Relaxed structures from a DFT study of PH3 adsorbed on bare Ru(0001)

They can include metastable forms and reference structures, such as a clean host or a free molecule. Learned potentials proposed many of the starting structures, and made any amorphous part.

A slab (H3PRu64), relaxed in r2SCAN+rVV10 with the first 32 atoms held:
68
Lattice="10.788 0 0 -5.394 9.3427 0 0 0 23" pbc="T T F"
Ru 0 1.557 5
Ru 2.697 1.557 5
Ru 5.394 1.557 5
Ru 8.091 1.557 5
Ru -1.349 3.893 5
Ru 1.349 3.893 5
Ru 4.045 3.893 5
Ru 6.743 3.893 5
Ru -2.697 6.229 5
Ru 0 6.229 5
Ru 2.697 6.229 5
Ru 5.394 6.229 5
Ru -4.045 8.564 5
Ru -1.349 8.564 5
Ru 1.349 8.564 5
Ru 4.045 8.564 5
Ru 1.349 0.779 7.126
Ru 4.045 0.779 7.126
Ru 6.743 0.779 7.126
Ru 9.44 0.779 7.126
Ru 0 3.114 7.126
Ru 2.697 3.114 7.126
Ru 5.394 3.114 7.126
Ru 8.091 3.114 7.126
Ru -1.349 5.45 7.126
Ru 1.349 5.45 7.126
Ru 4.045 5.45 7.126
Ru 6.743 5.45 7.126
Ru -2.697 7.786 7.126
Ru 0 7.786 7.126
Ru 2.697 7.786 7.126
Ru 5.394 7.786 7.126
Ru 0.012 1.552 9.248
Ru 8.091 1.558 9.247
Ru -1.343 3.887 9.243
Ru 1.355 3.886 9.246
Ru 4.054 3.888 9.241
Ru -2.693 6.222 9.243
Ru 0.004 6.226 9.241
Ru 2.706 6.227 9.246
Ru -4.035 8.558 9.224
Ru -1.341 8.564 9.243
Ru 1.357 8.562 9.243
Ru 4.056 8.557 9.248
Ru 2.701 1.557 9.252
Ru 5.412 1.558 9.253
Ru 6.751 3.878 9.253
Ru 5.396 6.225 9.251
Ru 4.089 0.787 11.292
Ru 6.752 0.768 11.291
Ru 9.404 0.8 11.291
Ru -0.015 3.128 11.31
Ru 2.716 3.134 11.31
Ru 5.393 3.115 11.29
Ru 8.106 3.111 11.291
Ru -1.34 5.45 11.289
Ru 4.038 5.424 11.31
Ru 6.757 5.408 11.291
Ru 1.341 5.454 11.289
Ru -2.62 7.742 11.343
Ru 0.004 7.779 11.289
Ru 2.678 7.792 11.31
Ru 1.355 0.84 11.396
Ru 5.344 7.75 11.395
H 1.353 2.319 12.424
H 4.062 7.012 12.424
P -3.991 8.533 12.961
H -4.018 8.548 14.382

A slab (H3PRu64), relaxed in r2SCAN+rVV10 with the first 32 atoms held:
68
Lattice="10.788 0 0 -5.394 9.3427 0 0 0 23" pbc="T T F"
Ru 0 1.557 5
Ru 2.697 1.557 5
Ru 5.394 1.557 5
Ru 8.091 1.557 5
Ru -1.349 3.893 5
Ru 1.349 3.893 5
Ru 4.045 3.893 5
Ru 6.743 3.893 5
Ru -2.697 6.229 5
Ru 0 6.229 5
Ru 2.697 6.229 5
Ru 5.394 6.229 5
Ru -4.045 8.564 5
Ru -1.349 8.564 5
Ru 1.349 8.564 5
Ru 4.045 8.564 5
Ru 1.349 0.779 7.126
Ru 4.045 0.779 7.126
Ru 6.743 0.779 7.126
Ru 9.44 0.779 7.126
Ru 0 3.114 7.126
Ru 2.697 3.114 7.126
Ru 5.394 3.114 7.126
Ru 8.091 3.114 7.126
Ru -1.349 5.45 7.126
Ru 1.349 5.45 7.126
Ru 4.045 5.45 7.126
Ru 6.743 5.45 7.126
Ru -2.697 7.786 7.126
Ru 0 7.786 7.126
Ru 2.697 7.786 7.126
Ru 5.394 7.786 7.126
Ru 0.005 1.554 9.248
Ru 2.716 1.559 9.234
Ru 8.091 1.563 9.22
Ru 1.36 3.886 9.242
Ru 6.75 3.887 9.221
Ru 0.015 6.227 9.239
Ru 5.406 6.211 9.219
Ru -4.036 8.555 9.247
Ru -1.342 8.564 9.243
Ru 4.054 8.559 9.24
Ru 5.403 1.547 9.251
Ru -1.336 3.88 9.254
Ru 4.051 3.891 9.252
Ru -2.693 6.229 9.251
Ru 2.714 6.229 9.25
Ru 1.368 8.564 9.254
Ru 4.069 0.777 11.289
Ru 6.738 0.772 11.291
Ru 2.71 3.131 11.287
Ru 5.399 3.108 11.286
Ru 8.076 3.148 11.305
Ru 0.024 3.171 11.314
Ru 4.043 5.447 11.292
Ru 6.768 5.413 11.303
Ru -1.331 5.457 11.292
Ru 1.357 5.454 11.288
Ru -2.632 7.764 11.311
Ru 0.007 7.788 11.289
Ru 2.68 7.764 11.305
Ru 1.376 0.789 11.354
Ru 9.457 0.77 11.385
Ru 5.398 7.797 11.391
H 9.377 2.342 12.352
H 6.715 6.95 12.354
H 1.318 0.759 13.109
P 5.294 9.282 13.142

A slab (H3PRu64), relaxed in r2SCAN+rVV10 with the first 32 atoms held:
68
Lattice="10.788 0 0 -5.394 9.3427 0 0 0 23" pbc="T T F"
Ru 0 1.557 5
Ru 2.697 1.557 5
Ru 5.394 1.557 5
Ru 8.091 1.557 5
Ru -1.349 3.893 5
Ru 1.349 3.893 5
Ru 4.045 3.893 5
Ru 6.743 3.893 5
Ru -2.697 6.229 5
Ru 0 6.229 5
Ru 2.697 6.229 5
Ru 5.394 6.229 5
Ru -4.045 8.564 5
Ru -1.349 8.564 5
Ru 1.349 8.564 5
Ru 4.045 8.564 5
Ru 1.349 0.779 7.126
Ru 4.045 0.779 7.126
Ru 6.743 0.779 7.126
Ru 9.44 0.779 7.126
Ru 0 3.114 7.126
Ru 2.697 3.114 7.126
Ru 5.394 3.114 7.126
Ru 8.091 3.114 7.126
Ru -1.349 5.45 7.126
Ru 1.349 5.45 7.126
Ru 4.045 5.45 7.126
Ru 6.743 5.45 7.126
Ru -2.697 7.786 7.126
Ru 0 7.786 7.126
Ru 2.697 7.786 7.126
Ru 5.394 7.786 7.126
Ru 2.703 1.549 9.249
Ru 0.013 1.556 9.243
Ru 5.405 1.55 9.246
Ru 8.096 1.555 9.246
Ru -1.341 3.876 9.216
Ru 1.352 3.888 9.247
Ru 4.055 3.887 9.239
Ru 6.754 3.887 9.246
Ru -2.688 6.224 9.238
Ru 0.006 6.225 9.239
Ru 2.703 6.228 9.248
Ru 5.404 6.227 9.249
Ru -4.05 8.567 9.217
Ru -1.341 8.559 9.238
Ru 1.367 8.566 9.216
Ru 4.053 8.554 9.242
Ru 1.34 0.82 11.314
Ru 4.054 0.817 11.293
Ru 6.749 0.814 11.314
Ru 9.446 0.775 11.283
Ru 0.036 3.085 11.312
Ru 2.692 3.11 11.288
Ru 5.405 3.108 11.287
Ru 8.064 3.091 11.314
Ru 1.39 5.426 11.292
Ru 6.714 5.424 11.293
Ru 4.047 5.457 11.288
Ru 2.741 7.769 11.312
Ru 5.355 7.773 11.314
Ru -1.35 5.48 11.382
Ru -2.662 7.765 11.372
Ru -0.027 7.773 11.382
H -1.33 3.905 12.345
H -4.014 8.546 12.339
H 1.348 8.542 12.345
P -1.345 7.005 13.123

A slab (H3PRu64), relaxed in rev-vdW-DF2 with the first 32 atoms held:
68
Lattice="10.8452 0 0 -5.4226 9.3922 0 0 0 23.1219" pbc="T T F"
Ru 0 1.565 5.027
Ru 2.711 1.565 5.027
Ru 5.423 1.565 5.027
Ru 8.134 1.565 5.027
Ru -1.356 3.914 5.027
Ru 1.356 3.914 5.027
Ru 4.066 3.914 5.027
Ru 6.779 3.914 5.027
Ru -2.711 6.262 5.027
Ru 0 6.262 5.027
Ru 2.711 6.262 5.027
Ru 5.423 6.262 5.027
Ru -4.066 8.609 5.027
Ru -1.356 8.609 5.027
Ru 1.356 8.609 5.027
Ru 4.066 8.609 5.027
Ru 1.356 0.783 7.164
Ru 4.066 0.783 7.164
Ru 6.779 0.783 7.164
Ru 9.49 0.783 7.164
Ru 0 3.131 7.164
Ru 2.711 3.131 7.164
Ru 5.423 3.131 7.164
Ru 8.134 3.131 7.164
Ru -1.356 5.479 7.164
Ru 1.356 5.479 7.164
Ru 4.066 5.479 7.164
Ru 6.779 5.479 7.164
Ru -2.711 7.827 7.164
Ru 0 7.827 7.164
Ru 2.711 7.827 7.164
Ru 5.423 7.827 7.164
Ru 0.002 1.565 9.284
Ru 2.723 1.564 9.285
Ru 5.428 1.56 9.3
Ru 8.141 1.56 9.301
Ru -1.347 3.91 9.301
Ru 1.363 3.906 9.287
Ru 4.073 3.909 9.3
Ru 6.786 3.909 9.294
Ru -2.704 6.259 9.3
Ru 0.009 6.258 9.294
Ru 2.716 6.259 9.293
Ru 5.43 6.259 9.3
Ru -4.06 8.601 9.285
Ru -1.351 8.607 9.289
Ru 1.363 8.604 9.295
Ru 4.077 8.607 9.287
Ru 1.359 0.781 11.432
Ru 4.093 0.785 11.354
Ru 6.781 0.775 11.358
Ru 9.472 0.785 11.354
Ru -0.011 3.145 11.354
Ru 2.731 3.147 11.355
Ru 5.423 3.127 11.36
Ru 8.141 3.127 11.359
Ru -1.347 5.481 11.358
Ru 1.358 5.47 11.358
Ru 4.066 5.48 11.356
Ru 6.782 5.481 11.36
Ru -2.701 7.804 11.354
Ru -0.002 7.828 11.358
Ru 2.721 7.829 11.358
Ru 5.419 7.803 11.355
P 1.361 0.795 13.736
H 0.295 0.17 14.443
H 2.441 0.193 14.442
H 1.349 2.039 14.431

A slab (H3PRu64), relaxed in vdW-DF2 with the first 32 atoms held:
68
Lattice="11.1785 0 0 -5.5893 9.6809 0 0 0 23.8326" pbc="T T F"
Ru 0 1.613 5.181
Ru 2.795 1.613 5.181
Ru 5.589 1.613 5.181
Ru 8.384 1.613 5.181
Ru -1.398 4.034 5.181
Ru 1.398 4.034 5.181
Ru 4.191 4.034 5.181
Ru 6.987 4.034 5.181
Ru -2.795 6.455 5.181
Ru 0 6.455 5.181
Ru 2.795 6.455 5.181
Ru 5.589 6.455 5.181
Ru -4.191 8.874 5.181
Ru -1.398 8.874 5.181
Ru 1.398 8.874 5.181
Ru 4.191 8.874 5.181
Ru 1.398 0.807 7.384
Ru 4.191 0.807 7.384
Ru 6.987 0.807 7.384
Ru 9.782 0.807 7.384
Ru 0 3.227 7.384
Ru 2.795 3.227 7.384
Ru 5.589 3.227 7.384
Ru 8.384 3.227 7.384
Ru -1.398 5.647 7.384
Ru 1.398 5.647 7.384
Ru 4.191 5.647 7.384
Ru 6.987 5.647 7.384
Ru -2.795 8.068 7.384
Ru 0 8.068 7.384
Ru 2.795 8.068 7.384
Ru 5.589 8.068 7.384
Ru 0.006 1.611 9.573
Ru 2.802 1.61 9.574
Ru 5.595 1.609 9.585
Ru 8.39 1.608 9.586
Ru -1.389 4.031 9.586
Ru 1.403 4.026 9.572
Ru 4.198 4.03 9.585
Ru 6.993 4.03 9.578
Ru -2.788 6.451 9.585
Ru 0.008 6.451 9.579
Ru 2.799 6.452 9.578
Ru 5.596 6.451 9.585
Ru -4.186 8.87 9.574
Ru -1.394 8.873 9.573
Ru 1.404 8.869 9.579
Ru 4.202 8.873 9.572
Ru 4.22 0.808 11.698
Ru 6.988 0.798 11.705
Ru 9.759 0.81 11.697
Ru -0.012 3.245 11.698
Ru 2.815 3.247 11.698
Ru 5.59 3.224 11.706
Ru 8.391 3.223 11.704
Ru -1.388 5.65 11.705
Ru 1.4 5.637 11.704
Ru 4.19 5.649 11.703
Ru 6.99 5.649 11.706
Ru -2.782 8.042 11.697
Ru 5.582 8.04 11.699
Ru -0.004 8.069 11.703
Ru 2.805 8.071 11.704
Ru 1.401 0.805 11.824
P 1.398 0.801 14.197
H 2.401 0.086 14.896
H 0.277 0.287 14.894
H 1.514 2.026 14.898

A slab (H3PRu64), relaxed in RPBE with the first 32 atoms held:
68
Lattice="10.939 0 0 -5.4695 9.4735 0 0 0 23.322" pbc="T T F"
Ru 0 1.579 5.07
Ru 2.735 1.579 5.07
Ru 5.47 1.579 5.07
Ru 8.204 1.579 5.07
Ru -1.368 3.947 5.07
Ru 1.368 3.947 5.07
Ru 4.102 3.947 5.07
Ru 6.837 3.947 5.07
Ru -2.735 6.316 5.07
Ru 0 6.316 5.07
Ru 2.735 6.316 5.07
Ru 5.469 6.316 5.07
Ru -4.102 8.684 5.07
Ru -1.368 8.684 5.07
Ru 1.368 8.684 5.07
Ru 4.102 8.684 5.07
Ru 1.368 0.79 7.226
Ru 4.102 0.79 7.226
Ru 6.837 0.79 7.226
Ru 9.572 0.79 7.226
Ru 0 3.158 7.226
Ru 2.735 3.158 7.226
Ru 5.469 3.158 7.226
Ru 8.204 3.158 7.226
Ru -1.368 5.526 7.226
Ru 1.368 5.526 7.226
Ru 4.102 5.526 7.226
Ru 6.837 5.526 7.226
Ru -2.735 7.895 7.226
Ru 0 7.895 7.226
Ru 2.735 7.895 7.226
Ru 5.47 7.895 7.226
Ru 0.005 1.576 9.367
Ru 2.744 1.577 9.368
Ru 5.476 1.574 9.382
Ru 8.212 1.573 9.383
Ru -1.358 3.944 9.382
Ru 1.375 3.939 9.368
Ru 4.109 3.943 9.382
Ru 6.845 3.943 9.375
Ru -2.727 6.313 9.382
Ru 0.009 6.312 9.374
Ru 2.74 6.313 9.374
Ru 5.477 6.312 9.382
Ru -4.095 8.677 9.367
Ru -1.363 8.682 9.37
Ru 1.375 8.678 9.375
Ru 4.113 8.682 9.369
Ru 4.129 0.792 11.447
Ru 9.554 0.791 11.447
Ru -0.011 3.173 11.447
Ru 2.755 3.175 11.449
Ru 4.101 5.527 11.45
Ru -2.723 7.871 11.447
Ru 5.465 7.869 11.448
Ru 6.84 0.781 11.452
Ru 5.471 3.154 11.453
Ru 8.211 3.154 11.452
Ru -1.359 5.529 11.451
Ru 1.37 5.518 11.451
Ru 6.841 5.527 11.454
Ru -0.002 7.896 11.45
Ru 2.744 7.896 11.451
Ru 1.371 0.787 11.558
P 1.373 0.79 13.875
H 0.349 0.108 14.593
H 2.478 0.245 14.592
H 1.296 2.021 14.59

A slab (H3PRu64), relaxed in rev-vdW-DF2 with the first 32 atoms held:
68
Lattice="10.8452 0 0 -5.4226 9.3922 0 0 0 23.1219" pbc="T T F"
Ru 0 1.565 5.027
Ru 2.711 1.565 5.027
Ru 5.423 1.565 5.027
Ru 8.134 1.565 5.027
Ru -1.356 3.914 5.027
Ru 1.356 3.914 5.027
Ru 4.066 3.914 5.027
Ru 6.779 3.914 5.027
Ru -2.711 6.262 5.027
Ru 0 6.262 5.027
Ru 2.711 6.262 5.027
Ru 5.423 6.262 5.027
Ru -4.066 8.609 5.027
Ru -1.356 8.609 5.027
Ru 1.356 8.609 5.027
Ru 4.066 8.609 5.027
Ru 1.356 0.783 7.164
Ru 4.066 0.783 7.164
Ru 6.779 0.783 7.164
Ru 9.49 0.783 7.164
Ru 0 3.131 7.164
Ru 2.711 3.131 7.164
Ru 5.423 3.131 7.164
Ru 8.134 3.131 7.164
Ru -1.356 5.479 7.164
Ru 1.356 5.479 7.164
Ru 4.066 5.479 7.164
Ru 6.779 5.479 7.164
Ru -2.711 7.827 7.164
Ru 0 7.827 7.164
Ru 2.711 7.827 7.164
Ru 5.423 7.827 7.164
Ru 0.013 1.562 9.303
Ru 2.719 1.561 9.273
Ru 5.426 1.564 9.305
Ru 8.143 1.566 9.282
Ru -1.356 3.914 9.295
Ru 1.365 3.905 9.303
Ru 4.073 3.908 9.298
Ru 6.793 3.912 9.299
Ru -2.703 6.25 9.299
Ru 0.004 6.254 9.282
Ru 2.719 6.254 9.291
Ru 5.431 6.257 9.283
Ru -4.059 8.607 9.298
Ru -1.353 8.608 9.304
Ru 1.359 8.608 9.29
Ru 4.078 8.607 9.291
Ru 8.137 3.114 11.348
Ru -1.339 5.485 11.348
Ru 6.772 5.483 11.346
Ru 2.716 7.824 11.346
Ru 1.293 0.739 11.441
Ru 4.136 0.743 11.441
Ru 6.8 0.786 11.367
Ru 9.478 0.786 11.369
Ru -0.037 3.152 11.356
Ru 2.718 3.207 11.441
Ru 5.469 3.155 11.356
Ru 1.347 5.488 11.369
Ru 4.084 5.49 11.369
Ru -2.709 7.775 11.356
Ru 0.008 7.807 11.367
Ru 5.421 7.807 11.369
H 2.712 4.731 12.491
H 0.028 9.376 12.486
H 5.393 9.374 12.491
P 2.715 1.564 13.052

A slab (H3PRu64), relaxed in vdW-DF2 with the first 32 atoms held:
68
Lattice="11.1785 0 0 -5.5893 9.6809 0 0 0 23.8326" pbc="T T F"
Ru 0 1.613 5.181
Ru 2.795 1.613 5.181
Ru 5.589 1.613 5.181
Ru 8.384 1.613 5.181
Ru -1.398 4.034 5.181
Ru 1.398 4.034 5.181
Ru 4.191 4.034 5.181
Ru 6.987 4.034 5.181
Ru -2.795 6.455 5.181
Ru 0 6.455 5.181
Ru 2.795 6.455 5.181
Ru 5.589 6.455 5.181
Ru -4.191 8.874 5.181
Ru -1.398 8.874 5.181
Ru 1.398 8.874 5.181
Ru 4.191 8.874 5.181
Ru 1.398 0.807 7.384
Ru 4.191 0.807 7.384
Ru 6.987 0.807 7.384
Ru 9.782 0.807 7.384
Ru 0 3.227 7.384
Ru 2.795 3.227 7.384
Ru 5.589 3.227 7.384
Ru 8.384 3.227 7.384
Ru -1.398 5.647 7.384
Ru 1.398 5.647 7.384
Ru 4.191 5.647 7.384
Ru 6.987 5.647 7.384
Ru -2.795 8.068 7.384
Ru 0 8.068 7.384
Ru 2.795 8.068 7.384
Ru 5.589 8.068 7.384
Ru 0.015 1.608 9.591
Ru 2.803 1.609 9.553
Ru 5.59 1.611 9.593
Ru 8.393 1.614 9.564
Ru -1.401 4.036 9.578
Ru 1.41 4.024 9.591
Ru 4.195 4.027 9.585
Ru 7.002 4.033 9.582
Ru -2.786 6.441 9.582
Ru 0.004 6.447 9.563
Ru 2.802 6.447 9.576
Ru 5.598 6.449 9.565
Ru -4.185 8.875 9.586
Ru -1.394 8.875 9.593
Ru 1.4 8.873 9.574
Ru 4.202 8.872 9.576
Ru 7.013 0.814 11.715
Ru 9.764 0.816 11.717
Ru 8.387 3.201 11.691
Ru -0.048 3.255 11.698
Ru 5.644 3.258 11.698
Ru -1.372 5.658 11.691
Ru 1.381 5.658 11.717
Ru 4.216 5.66 11.717
Ru 6.971 5.656 11.689
Ru -2.794 8.005 11.698
Ru 0.007 8.041 11.714
Ru 5.591 8.041 11.717
Ru 2.798 8.066 11.689
Ru 1.326 0.758 11.806
Ru 4.269 0.763 11.806
Ru 2.801 3.314 11.806
H 2.792 4.89 12.821
H 0.039 9.658 12.817
H 5.546 9.659 12.821
P 2.798 1.612 13.411

A slab (H3PRu64), relaxed in RPBE with the first 32 atoms held:
68
Lattice="10.939 0 0 -5.4695 9.4735 0 0 0 23.322" pbc="T T F"
Ru 0 1.579 5.07
Ru 2.735 1.579 5.07
Ru 5.47 1.579 5.07
Ru 8.204 1.579 5.07
Ru -1.368 3.947 5.07
Ru 1.368 3.947 5.07
Ru 4.102 3.947 5.07
Ru 6.837 3.947 5.07
Ru -2.735 6.316 5.07
Ru 0 6.316 5.07
Ru 2.735 6.316 5.07
Ru 5.469 6.316 5.07
Ru -4.102 8.684 5.07
Ru -1.368 8.684 5.07
Ru 1.368 8.684 5.07
Ru 4.102 8.684 5.07
Ru 1.368 0.79 7.226
Ru 4.102 0.79 7.226
Ru 6.837 0.79 7.226
Ru 9.572 0.79 7.226
Ru 0 3.158 7.226
Ru 2.735 3.158 7.226
Ru 5.469 3.158 7.226
Ru 8.204 3.158 7.226
Ru -1.368 5.526 7.226
Ru 1.368 5.526 7.226
Ru 4.102 5.526 7.226
Ru 6.837 5.526 7.226
Ru -2.735 7.895 7.226
Ru 0 7.895 7.226
Ru 2.735 7.895 7.226
Ru 5.47 7.895 7.226
Ru 2.743 1.575 9.348
Ru 0.014 1.575 9.385
Ru 5.472 1.577 9.387
Ru 8.213 1.58 9.362
Ru -1.369 3.948 9.377
Ru 1.378 3.938 9.385
Ru 4.108 3.941 9.38
Ru 6.853 3.946 9.38
Ru -2.725 6.303 9.38
Ru 0.003 6.308 9.361
Ru 2.743 6.308 9.371
Ru 5.479 6.311 9.363
Ru -4.094 8.682 9.38
Ru -1.364 8.683 9.387
Ru 1.371 8.682 9.37
Ru 4.113 8.682 9.371
Ru 8.208 3.14 11.442
Ru -1.35 5.532 11.442
Ru 6.83 5.53 11.44
Ru 2.74 7.892 11.439
Ru 1.301 0.743 11.545
Ru 4.176 0.747 11.545
Ru 6.857 0.792 11.461
Ru 9.562 0.791 11.463
Ru -0.038 3.18 11.45
Ru 2.742 3.239 11.544
Ru 5.518 3.183 11.45
Ru 1.361 5.534 11.462
Ru 4.117 5.537 11.463
Ru -2.732 7.841 11.45
Ru 0.008 7.877 11.461
Ru 5.468 7.877 11.463
H 2.735 4.768 12.577
H 0.025 9.459 12.573
H 5.443 9.458 12.578
P 2.738 1.578 13.147
